Relaxed structures from a DFT study of C on Al's site next to N on O's site in Al2O3 (R-3c)

They can include metastable forms, forms that only their symmetry keeps from distorting, and reference structures, such as a clean host or a free molecule. Many lattices were held, and may come from another functional. Learned potentials proposed many of the starting structures, and made any amorphous part.

A supercell with the defect (75 Al, 1 C, 1 N and 113 O atoms, charge -1, net moment 1 μB), relaxed in HSE06:
190
Lattice="4.7596 10.9917 -4.3321 7.1393 -9.6178 -4.3321 -11.8989 -1.374 -4.3321" pbc="T T T"
Al -0.005 -0.001 -11.07
Al -2.377 -4.119 -10.897
Al 0.007 -2.745 -10.629
Al -2.39 1.366 -10.583
Al 2.372 1.378 -10.591
O -3.159 -5.462 -9.897
O -0.832 -4.103 -9.902
O -3.156 -2.782 -9.881
O 1.67 -2.847 -9.768
O 4.029 -1.259 -9.754
O 6.207 0 -9.759
O -3.092 5.384 -9.754
O -0.738 -1.285 -9.727
O -3.308 -0.003 -9.742
O 1.45 -0.005 -9.747
O -0.741 1.246 -9.738
O 4.023 1.262 -9.747
O 1.64 2.849 -9.742
O -3.111 2.858 -9.745
O -0.928 4.099 -9.735
Al -4.634 -5.491 -8.956
Al -2.429 -1.483 -8.959
Al -0.151 -5.378 -8.906
Al 2.378 -1.382 -8.912
Al 7.145 -1.381 -8.911
Al -4.765 2.746 -8.899
Al 0.001 2.721 -8.893
Al 4.755 2.748 -8.901
Al -2.369 6.871 -8.907
Al -4.759 -8.235 -8.432
Al 2.364 -4.132 -8.437
Al -4.75 -0.005 -8.433
Al -0.022 -0.036 -8.426
Al 4.757 -0.003 -8.43
Al 9.516 -0.015 -8.413
Al -2.382 4.11 -8.42
Al 2.374 4.114 -8.412
Al -4.756 8.246 -8.428
O -3.843 -9.614 -7.58
O -6.406 -8.352 -7.579
O -1.659 -8.344 -7.58
O -4.038 -6.749 -7.57
O 0.682 -6.728 -7.558
O -6.134 -5.455 -7.561
O 3.304 -5.493 -7.578
O 0.752 -4.204 -7.564
O 5.495 -4.238 -7.578
O -6.372 -2.642 -7.578
O 3.114 -2.64 -7.582
O 7.856 -2.623 -7.614
O -3.829 -1.389 -7.573
O 0.906 -1.397 -7.576
O 5.667 -1.374 -7.584
O 10.457 -1.362 -7.619
O -1.659 -0.202 -7.564
O -6.402 -0.112 -7.577
O 3.1 -0.119 -7.584
O 7.836 -0.077 -7.638
O -4.03 1.478 -7.579
O 0.715 1.459 -7.58
O 5.48 1.487 -7.585
O 10.244 1.486 -7.577
O -1.466 2.723 -7.582
O 3.296 2.738 -7.577
O -6.213 2.752 -7.58
O 8.061 2.754 -7.579
O -4.026 4.008 -7.578
O 0.719 3.987 -7.567
O 5.492 4.009 -7.582
O -6.363 5.624 -7.646
O -1.644 5.604 -7.595
O 3.109 5.605 -7.573
O -3.825 6.872 -7.59
O 0.921 6.873 -7.572
O -6.401 8.15 -7.587
O -1.648 8.136 -7.588
O -4.03 9.735 -7.585
N -1.577 -5.309 -7.515
O -3.762 -4.182 -7.516
O -1.741 -2.868 -7.507
C -2.333 -4.168 -7.321
Al -7.12 -6.865 -6.741
Al -2.382 -6.85 -6.741
Al 2.356 -6.85 -6.741
Al 0.034 -2.775 -6.695
Al 4.768 -2.755 -6.739
Al -4.742 -2.723 -6.703
Al -7.14 1.384 -6.733
Al -2.389 1.357 -6.74
Al 2.371 1.366 -6.74
Al 7.136 1.372 -6.746
Al -4.765 5.498 -6.74
Al 0 5.491 -6.731
Al 4.764 5.491 -6.729
Al -2.381 9.628 -6.742
Al -0.021 -5.489 -6.251
Al 4.77 -5.502 -6.253
Al -7.134 -1.364 -6.258
Al 2.395 -1.38 -6.26
Al 7.142 -1.372 -6.291
Al -9.517 2.748 -6.287
Al -0.004 2.742 -6.251
Al 4.758 2.744 -6.257
Al -2.382 6.87 -6.26
Al 2.381 6.87 -6.251
Al 7.147 6.867 -6.251
Al 2.378 -9.609 -6.249
Al -4.758 -5.537 -6.216
Al -2.398 -1.356 -6.222
Al -4.774 2.771 -6.238
O 4.035 -9.719 -5.423
O 1.647 -8.127 -5.412
O 6.409 -8.137 -5.418
O -0.932 -6.877 -5.391
O 3.838 -6.869 -5.413
O 1.654 -5.601 -5.407
O 6.415 -5.614 -5.411
O -5.463 -4.008 -5.427
O 4.052 -4.013 -5.407
O -8.047 -2.745 -5.419
O -3.307 -2.709 -5.361
O 1.481 -2.739 -5.397
O 6.247 -2.746 -5.392
O -10.237 -1.483 -5.422
O -5.489 -1.477 -5.406
O -0.731 -1.498 -5.425
O 4.048 -1.49 -5.415
O -7.866 0.116 -5.417
O -3.123 0.121 -5.406
O 1.653 0.1 -5.417
O 6.403 0.12 -5.426
O -10.444 1.36 -5.426
O -5.686 1.387 -5.408
O -0.928 1.36 -5.422
O 3.838 1.364 -5.418
O -7.879 2.642 -5.409
O -3.111 2.636 -5.412
O 1.655 2.621 -5.426
O 6.408 2.636 -5.416
O -5.501 4.248 -5.405
O -0.739 4.229 -5.425
O 4.035 4.225 -5.425
O -3.296 5.495 -5.419
O 1.452 5.49 -5.431
O 6.227 5.488 -5.422
O -0.737 6.757 -5.428
O 4.038 6.756 -5.432
O 1.651 8.364 -5.431
O 6.422 8.367 -5.428
O 3.844 9.628 -5.429
O -3.151 -5.636 -5.339
O -0.675 -4.002 -5.335
Al 4.761 -8.245 -4.572
Al -2.373 -4.127 -4.569
Al 2.399 -4.119 -4.566
Al -9.516 0.007 -4.577
Al -4.779 0.017 -4.557
Al 0.001 -0.007 -4.574
Al 4.771 -0.001 -4.578
Al -2.379 4.127 -4.571
Al 2.384 4.127 -4.576
Al 4.752 8.243 -4.58
Al 2.383 -6.866 -4.093
Al 0.009 -2.758 -4.059
Al 4.803 -2.753 -4.095
Al -4.75 -2.738 -4.064
Al -7.151 1.42 -4.094
Al -2.387 1.381 -4.087
Al 2.385 1.369 -4.096
Al 0.019 5.501 -4.08
Al 4.748 5.508 -4.077
O 3.133 -5.38 -3.252
O 0.736 -1.264 -3.252
O -6.227 0.019 -3.25
O -1.459 -0.002 -3.261
O 3.317 -0.009 -3.254
O 0.73 1.25 -3.256
O 3.116 2.842 -3.255
O 0.911 4.074 -3.309
O 3.106 5.367 -3.282
O 0.948 -4.122 -3.23
O -1.649 -2.855 -3.239
O 3.139 -2.861 -3.248
O -4.038 -1.244 -3.237
O -4.043 1.278 -3.247
O -1.652 2.855 -3.249
Al -2.378 -1.368 -2.397
Al 2.393 -1.38 -2.409
Al 0.006 2.747 -2.413
Al 0.007 0.002 -1.926
